Relaxed structures: amorphous Ta31Ge30Si24Nb15 oxide

A learned potential made each cell by melting and quenching, and DFT then relaxed it at 0 K.

A cell of the glass, with its volume free (Ge9Nb5O67Si7Ta9), relaxed in r2SCAN+rVV10:
97
Lattice="11.6285 0 0 0 11.6285 0 0 0 11.6285" pbc="T T T"
Ta 6.419 2.136 0.144
Ge 6.594 10.332 0.126
Ge 1.049 2.886 0.165
Nb 9.239 3.534 0.156
O 1.21 4.614 0.281
O 9.571 8.071 0.326
O 5.013 9.533 0.392
O 6.134 0.3 0.634
O 8.369 1.996 0.709
O 8.697 5.396 0.651
O 6.174 5.683 1.16
O 7.889 9.889 1.162
O 2.918 11.409 1.322
O 2.648 8.642 1.387
O 1.387 1.997 1.606
Si 8.806 8.626 1.627
Ge 3.806 9.93 1.621
O 10.188 3.64 1.862
O 5.873 2.676 2.023
Ge 7.671 5.777 2.087
O 7.857 7.488 2.295
Si 2.191 0.814 2.356
O 9.832 9.121 2.757
O 4.684 9.871 3.112
O 3.415 1.433 3.241
O 1.136 0.051 3.311
O 8.059 4.68 3.341
Ta 5.059 2.28 3.609
Ta 9.757 3.472 3.708
O 5.913 0.637 4.024
O 10.95 2.064 3.998
O 3.74 3.895 3.959
O 7.51 9.767 4.094
Ge 5.949 10.491 4.158
O 9.46 11.475 4.388
Ta 11.304 0.176 4.563
Ta 9.377 9.472 4.605
O 10.437 4.919 4.691
O 8.441 2.629 4.841
O 9.144 7.511 4.947
O 11.265 9.895 4.912
O 5.727 3.289 5.204
Ge 9.396 5.987 5.691
O 5.393 9.915 5.713
Ta 3.469 4.132 5.759
Ge 7.354 3.447 5.938
O 1.828 4.995 6.098
O 0.221 0.738 6.268
O 7.986 5.078 6.285
O 3.038 2.442 6.427
O 9.174 9.572 6.656
O 4.761 0.555 6.766
O 4.562 5.093 6.954
O 10.567 6.303 7.011
Si 5.498 10.765 7.068
O 11.122 3.614 7.218
O 7.116 2.524 7.399
Nb 0.451 5.269 7.44
O 7.006 11.271 7.402
Si 3.556 1.297 7.484
Ge 0.748 0.214 7.841
O 2.468 0.156 7.795
O 9.545 1.675 8.022
O 0.052 10.283 8.149
Ta 9.879 9.783 8.33
O 4.817 9.938 8.27
Ta 7.806 1.042 8.404
O 1.333 6.462 8.614
O 4.336 7.326 8.597
Ge 4.49 5.602 8.65
O 4.063 2.066 8.792
Ta 10.787 2.832 8.956
O 0.321 1.308 9.1
O 0.514 4.314 9.238
O 8.967 11.123 9.171
O 3.305 4.514 9.447
O 5.957 5.049 9.395
O 10.01 8.257 9.369
O 9.313 3.651 9.828
Nb 4.838 8.777 9.808
O 6.942 1.387 9.998
Si 3.6 2.993 10.033
O 8.246 6.643 10.109
O 6.582 9.791 10.104
O 3.076 9.125 10.431
Nb 1.09 5.946 10.523
O 2.249 2.376 10.637
O 10.774 6.04 10.622
Si 9.693 7.231 10.594
O 5.702 7.335 10.751
Nb 6.796 5.798 10.941
O 11.057 2.638 11.137
O 4.759 2.853 11.144
O 2.829 6.613 11.146
O 7.235 3.807 11.221
O 0.767 7.84 11.176
Si 2.322 8.129 11.505

A cell of the glass, with its volume free (Ge9Nb4O69Si8Ta10), relaxed in r2SCAN+rVV10:
100
Lattice="11.0516 0 0 0 11.0516 0 0 0 11.0516" pbc="T T T"
O 0.82 5.147 0.137
O 1.64 10.939 0.142
Ge 8.386 10.066 0.558
O 6.812 1.775 0.667
Ta 8.944 1.919 0.917
O 10.661 3.181 0.881
O 9.89 9.292 0.95
O 2.62 3.894 1.092
O 4.47 2.122 1.231
O 1.232 8.49 1.447
O 10.414 0.781 1.488
Nb 0.499 10.301 1.497
O 5.043 10.49 1.559
O 7.999 0.195 1.847
O 7.19 6.102 1.823
Nb 0.813 4.465 2.019
O 8.423 3.204 2.212
O 4.962 4.734 2.184
O 10.982 6.072 2.24
Ta 5.965 0.889 2.254
Ta 3.8 3.357 2.78
O 2.197 5.586 2.946
Si 6.128 5.584 2.947
Ta 1.335 7.338 2.912
O 1.886 2.956 3.262
O 1.099 10.537 3.317
O 10.625 3.63 3.444
O 5.062 2.059 3.5
O 3.019 8.115 3.542
O 5.415 6.815 3.703
O 6.471 10.963 3.843
Ta 8.589 3.697 4.047
O 6.873 4.543 3.969
O 9.176 5.587 4.024
O 0.035 7.896 4.131
O 8.127 1.862 4.415
Si 4.185 7.512 4.482
O 3.917 4.016 4.576
Ge 0.662 2.993 4.724
O 8.24 8.203 4.827
Si 1.197 10.981 4.903
Si 7.294 0.62 5.031
O 0.407 1.326 5.055
Ta 9.669 6.931 5.129
O 2.737 0.019 5.44
O 3.367 6.466 5.422
O 4.822 8.562 5.522
O 9.918 3.429 5.699
O 8.313 10.656 5.768
O 1.609 3.776 5.946
O 0.402 10.025 5.925
O 6.258 1.166 6.135
O 0.137 6.272 6.147
Ta 3.238 4.781 6.181
Si 8.148 9.112 6.163
O 7.543 3.488 6.509
O 8.565 6.195 6.582
O 9.564 8.613 6.904
Ge 3.405 0.315 7.049
Si 9.038 3.146 7.046
O 3.96 1.967 7.112
Nb 5.783 2.729 7.102
O 4.861 4.419 7.085
Si 5.241 8.785 7.063
O 6.874 8.868 7.115
Si 10.953 9.435 7.329
O 4.629 10.215 7.502
O 9.208 1.646 7.616
O 2.361 5.723 7.713
Ge 0.879 6.616 7.683
O 1.013 8.365 7.849
O 4.728 7.594 8.051
Ge 8.984 5.987 8.226
O 2.151 0.103 8.279
O 9.4 4.189 8.268
O 10.463 10.416 8.498
O 6.28 2.389 8.797
O 10.628 6.296 8.88
Ge 9.816 0.901 9.075
O 1.108 3.973 9.121
O 7.673 6.473 9.208
O 0.25 1.668 9.645
Ge 4.34 7.324 9.75
Ge 1.876 0.968 9.779
O 4.412 4.124 9.915
O 3 2.271 10.038
O 5.049 0.535 10.077
O 9.088 2.6 10.186
Nb 10.495 4.103 10.186
O 2.946 6.349 10.156
Ta 2.565 4.444 10.261
O 8.778 0.284 10.401
O 4.093 8.945 10.402
Ta 5.24 2.473 10.526
O 5.621 6.654 10.695
O 9.167 5.244 10.838
O 6.62 3.999 10.867
Ge 5.301 10.075 10.893
Ta 7.225 5.688 10.992
O 6.943 9.316 10.952

A cell of the glass, with its volume free (Ge9Nb5O67Si7Ta9), relaxed in r2SCAN+rVV10:
97
Lattice="11.3803 0 0 0 11.3803 0 0 0 11.3803" pbc="T T T"
O 11.215 10.474 0.121
O 0.511 4.753 0.238
O 5.236 10.758 0.225
O 7.06 2.432 0.365
O 1.319 1.616 0.541
O 1.027 7.324 0.478
O 9.79 7.945 0.633
O 9.213 4.875 0.68
Ta 10.7 6.209 0.707
Ta 2.83 7.604 0.712
O 10.026 1.768 0.806
Ta 8.705 3.09 0.935
O 3.948 3.522 0.89
Ge 10.249 9.514 1.234
O 8.807 10.474 1.533
O 3.867 1.085 1.602
O 3.717 9.163 1.7
Nb 4.688 10.639 2.143
O 2.984 6.862 2.424
O 10.968 6.134 2.554
O 11.334 9.382 2.583
Nb 4.243 2.937 2.802
O 8.423 3.178 2.763
O 6.376 10.144 2.823
O 5.855 2.41 3.111
Ge 8.079 10.554 3.142
O 4.028 4.721 3.451
O 7.98 0.782 3.744
Si 3.158 6.031 3.801
O 3.777 10.896 3.778
O 3.108 2.244 4.123
Si 0.066 6.186 4.116
Si 8.301 2.3 4.15
O 1.621 5.742 4.237
O 9.11 9.618 4.172
O 11.28 0.149 4.425
Ta 11.1 9.558 4.469
O 11.167 7.652 4.728
O 9.77 2.426 4.794
O 1.652 9.566 4.789
O 10.448 5.139 4.868
O 4.057 6.858 4.852
Si 3.011 10.357 5.097
O 7.311 2.9 5.284
Ge 11.142 1.574 5.378
O 1.019 2.728 5.584
O 4.041 9.413 5.915
Ta 2.918 2.631 6.029
O 2.716 0.288 6.056
O 4.839 2.364 6.173
Ge 4.135 7.736 6.337
Si 6.401 2.235 6.443
O 6.815 0.645 6.542
O 3.005 4.428 6.459
O 10.63 9.892 6.462
Ge 10.572 5.115 6.596
O 0.783 5.546 6.978
O 10.936 1.188 7.13
O 5.706 7.543 7.109
O 9.662 6.535 7.219
O 9.792 3.705 7.299
O 2.87 7.248 7.418
Ge 2.406 5.574 7.755
O 7.353 9.57 7.76
Ge 2.726 0.237 7.888
O 2.586 1.971 7.876
O 6.771 2.865 7.917
Ge 7.349 11.289 8.018
Nb 10.808 10.65 8.073
O 1.299 10.629 8.234
O 9.031 0.364 8.316
Si 6.488 8.29 8.298
O 4.193 10.748 8.258
Ta 10.071 2.359 8.603
O 3.946 5.069 8.718
Nb 9.462 7.347 8.856
O 7.596 7.306 9.001
O 10.161 9.1 9.031
O 6.549 0.585 9.431
O 11.369 3.45 9.401
O 1.56 5.655 9.359
O 5.557 8.795 9.507
O 11.059 0.919 9.634
Ta 6.604 2.532 9.805
O 8.678 2.735 9.847
O 10.232 6.259 10.048
O 4.689 2.436 10.116
Nb 4.342 10.122 10.102
Si 1.084 4.362 10.171
O 6.182 4.451 10.226
O 3.033 0.326 10.256
O 2.452 3.476 10.343
Ta 4.327 4.565 10.433
O 3.051 8.915 10.615
O 3.857 6.232 11.293
Ge 11.257 0.822 11.371
Ta 3.122 1.838 11.35

A cell of the glass, with its volume free (Ge10Nb4O69Si7Ta10), relaxed in r2SCAN+rVV10:
100
Lattice="11.4457 0 0 0 11.4457 0 0 0 11.4457" pbc="T T T"
Ta 8.109 2.33 0.044
Ge 10.078 11.307 0.036
O 6.341 2.638 0.43
O 1.721 1.198 0.543
Si 5.819 5.901 0.588
O 4.845 7.187 0.653
Si 4.8 8.815 0.73
O 3.272 9.377 0.786
Ge 10.636 8.369 0.928
O 7.363 6.303 0.977
O 4.369 1.361 1.35
O 9.059 3.021 1.444
O 0.838 8.396 1.466
O 10.73 0.288 1.582
O 5.244 4.777 1.624
O 0.161 3.196 1.739
Ge 0.585 1.48 1.846
O 9.226 8.099 1.921
Ta 5.271 2.914 2.089
Si 8.437 6.685 2.125
O 5.557 9.242 2.127
Ge 2.143 9.333 2.158
O 9.6 5.557 2.262
O 1.784 10.963 2.722
Ta 10.237 3.914 2.886
O 6.679 2.636 3.196
O 7.617 6.798 3.523
O 3.119 8.619 3.457
O 0.314 1.459 3.607
O 4.101 2.46 3.63
Ge 4.737 9.296 3.687
O 0.302 9.26 3.921
O 7.891 9.747 3.982
O 8.994 3.352 4.183
O 4.594 10.979 4.195
O 11.417 4.551 4.263
Nb 0.688 11.144 4.372
O 8.033 0.851 4.826
Ta 7.814 8.035 4.929
O 5.574 8.364 4.917
Nb 4.182 1.185 4.996
Si 8.606 10.834 4.956
O 10.218 10.936 4.952
Ta 7.446 2.639 5.12
O 2.25 0.875 5.248
O 9.647 7.865 5.192
O 6.18 4.06 5.611
O 5.809 1.573 5.769
Nb 11.36 8.754 5.772
Si 0.09 4.296 5.872
O 3.777 6.444 5.977
O 1.014 10.306 6.038
O 0.58 2.743 6.104
O 1.207 7.581 6.189
O 3.524 3.143 6.289
O 7.099 7.181 6.434
O 8.212 10.025 6.373
O 10.092 4.588 6.541
O 1.244 5.096 6.656
Ta 5.161 7.477 6.827
O 8.156 2.805 6.89
Ge 5.043 3.791 6.924
Nb 1.961 1.868 7.022
O 3.738 0.718 7.201
Ta 2.376 6.502 7.369
O 5.491 9.365 7.367
O 10.418 9.124 7.477
O 5.335 5.441 7.723
O 0.84 0.587 7.831
Si 9.117 10.016 7.756
O 3.655 7.801 8.022
O 9.445 0.11 8.109
Ta 9.13 3.931 8.096
O 10.579 2.703 8.411
O 5.341 2.793 8.396
O 7.713 5.18 8.531
Ge 4.783 1.112 8.573
Ge 10.818 1.026 8.657
O 2.117 2.697 8.722
O 3.051 5.243 8.727
O 1.094 7.121 8.84
O 6.164 7.441 8.863
O 8.124 9.449 8.924
O 6.091 11.43 8.896
O 10.215 5.336 9.034
Si 6.338 5.819 9.008
Ta 6.248 9.529 9.061
Ge 2.52 4.005 9.797
O 8.523 3.096 9.89
O 3.783 0.733 9.991
Ta 0.081 6.105 9.972
O 11.035 0.765 10.356
O 5.884 5.359 10.494
O 1.119 4.688 10.62
O 5.553 9.378 10.846
O 3.481 3.335 11.095
O 10.211 9.604 11.217
O 8.424 0.449 11.393
Ge 3.326 1.583 11.43
O 10.647 6.939 11.383

A cell of the glass, with its volume free (Ge9Nb5O69Si8Ta9), relaxed in r2SCAN+rVV10:
100
Lattice="11.5031 0 0 0 11.5031 0 0 0 11.5031" pbc="T T T"
O 9.433 7.084 0.03
Ta 6.398 3.974 0.121
Ta 9.317 2.119 0.33
O 7.406 5.543 0.505
O 6.859 8.073 0.471
O 1.643 11.453 0.633
O 1.688 6.739 0.712
Si 8.021 7.013 0.848
Ge 0.708 10.015 0.954
O 7.923 3.057 1.076
O 5.022 4.141 1.348
O 4.306 9.36 1.347
O 2.794 2.303 1.463
O 10.571 10.286 1.504
O 10.545 1.391 1.674
Ge 1.067 6.016 2.175
O 0.977 4.259 2.316
O 1.753 9.436 2.27
O 8.427 7.232 2.398
Si 10.203 0.011 2.517
O 10.962 6.506 2.587
Si 3.373 9.749 2.592
O 8.635 0.11 2.937
Ge 2.226 3.178 2.873
O 3.739 11.279 3.029
O 5.486 2.003 3.05
Ge 5.176 3.731 3.072
O 2.337 6.373 3.285
Si 9.634 6.945 3.435
O 3.566 3.927 3.732
O 6.51 4.647 3.653
O 3.677 8.823 3.883
O 11.036 11.147 3.852
Ge 4.882 0.678 4.016
O 1.594 1.955 3.958
O 10.071 8.337 4.197
O 8.08 2.507 4.306
Ge 7.952 0.757 4.421
O 9.052 5.75 4.413
Ge 2.65 7.557 4.493
O 6.385 11.48 4.578
Ta 11.411 9.549 4.903
Ta 7.919 4.265 5.002
O 1.123 8.098 5.128
O 1.673 10.643 5.167
O 3.938 1.135 5.423
Nb 2.003 0.885 5.464
O 3.582 6.692 5.639
O 8.831 0.347 5.873
O 6.508 4.298 6.236
O 0.427 1.363 6.379
O 9.11 3.825 6.476
O 10.705 9.925 6.511
O 5.859 7.821 6.588
Si 4.382 7.265 6.911
O 8.058 9.354 7.139
Nb 9.062 10.829 7.465
O 2.484 1.266 7.587
O 3.549 8.464 7.606
O 4.546 3.128 7.888
O 4.492 5.935 7.857
O 10.177 1.856 8.144
Nb 5.791 4.581 8.067
O 7.152 5.989 8.077
Ta 7.114 7.866 8.106
Ta 0.573 1.831 8.258
Ta 9.133 3.486 8.349
Ge 3.977 1.62 8.481
O 7.86 0.159 8.627
O 7.364 3.178 8.579
O 1.65 9.876 8.602
O 5.233 0.475 8.728
O 0.923 3.629 8.734
O 9.587 5.288 8.721
O 11.249 7.858 8.797
Si 2.857 8.842 9.009
O 10.323 10.606 8.967
O 8.68 7.826 9.18
Ge 0.104 9.502 9.302
O 5.956 8.339 9.422
O 2.267 7.477 9.684
O 0.799 0.917 9.834
Ta 10.122 6.732 9.795
O 5.718 4.616 10.017
Nb 6.643 0.516 10.096
O 3.347 1.863 10.144
O 3.782 9.531 10.129
Si 1.082 4.368 10.226
O 9.675 3.148 10.342
O 2.566 5.002 10.456
O 0.002 5.507 10.462
O 6.141 2.114 10.936
Si 2.723 6.567 10.948
O 0.402 9.122 11.015
O 8.424 0.707 11.149
O 6.089 10.59 11.051
O 0.872 3.131 11.28
O 4.224 7.055 11.326
Ta 5.198 8.759 11.259
Nb 2.012 1.615 11.385

A cell of the glass, with its volume free (Ge9Nb4O67Si7Ta10), relaxed in r2SCAN+rVV10:
97
Lattice="11.3674 0 0 0 11.3674 0 0 0 11.3674" pbc="T T T"
O 7.859 8.314 0.004
O 9.924 5.071 0.134
O 11.164 10.38 0.117
O 5.889 2.018 0.584
O 1.547 8.485 0.62
O 2.937 2.733 0.748
O 7.535 5.855 0.685
O 10.378 7.802 0.786
O 7.612 11.229 0.757
O 0.18 2.971 0.868
Si 0.043 9.059 1.004
Ta 6.73 9.113 1.301
O 5.008 4.43 1.64
O 5.88 7.548 1.879
Nb 6.399 0.886 2.094
Ta 1.48 2.425 2.106
Ta 6.55 5.703 2.262
O 5.824 10.579 2.462
O 0.064 9.347 2.574
O 1.708 0.611 2.661
O 7.438 3.996 2.694
O 8.099 9.048 2.688
O 5.037 1.861 3.087
O 2.628 3.645 3.05
O 7.812 1.463 3.207
O 0.265 2.682 3.549
Ta 4.438 3.601 3.503
O 7.782 6.542 3.487
Si 7.89 2.977 3.842
O 5.268 5.36 3.948
Si 8.171 8.047 3.954
O 2.864 9.865 4.097
Ge 11.195 8.761 4.193
Ge 1.644 11.126 4.23
O 9.298 3.273 4.5
O 0.914 7.44 4.571
O 9.664 8.081 4.585
Si 10.868 3.384 4.782
O 11.231 4.96 4.811
O 0.228 10.307 4.928
O 6.731 3.069 4.981
O 4.176 7.402 5.107
O 7.189 8.53 5.135
O 2.447 5.433 5.172
O 4.132 3.643 5.343
Si 0.961 5.999 5.337
Ge 3.572 8.992 5.436
O 1.965 0.941 5.477
Ta 4.237 5.601 5.78
O 4.901 9.856 6.084
O 11.195 2.653 6.189
Si 6.573 3.361 6.567
O 2.375 8.797 6.745
Ge 0.944 1.469 6.819
O 5.899 4.821 6.846
Ta 6.535 9.047 6.828
O 6.964 11.058 6.894
O 9.124 6.066 7.016
O 0.835 6.222 6.952
O 8.057 3.404 7.225
O 10.788 8.426 7.207
O 5.732 2.184 7.267
O 5.956 7.358 7.399
O 3.835 5.877 7.635
O 0.198 0.19 7.771
Ge 9.36 7.622 7.808
Ta 1.143 7.89 7.768
O 8.21 8.871 7.778
O 2.017 2.282 7.947
O 3.9 0.163 8.063
Nb 5.796 0.463 8.053
Ge 8.655 4.768 8.122
Ta 5.463 5.934 8.733
O 5.77 9.737 8.695
Ge 2.882 1.206 9.039
O 9.926 4.071 9.08
O 7.34 5.474 9.084
O 0.753 9.357 9.25
O 1.844 7.11 9.385
O 9.671 7.093 9.479
O 6.763 0.888 9.602
O 9.372 11.182 9.723
Ta 11.326 11.281 9.683
O 4.141 2.114 9.836
O 3.43 9.362 9.844
O 5.195 7.403 9.902
Si 5.007 9.027 9.929
O 11.082 1.802 9.952
O 1.835 0.352 10.133
O 4.895 4.661 10.113
Ge 1.979 8.599 10.33
Ge 8.145 0.625 10.632
Ta 10.223 3.265 10.802
O 8.69 2.259 11.166
Nb 9.093 6.785 11.242
Nb 4.565 3.207 11.327
O 5.479 9.67 11.315
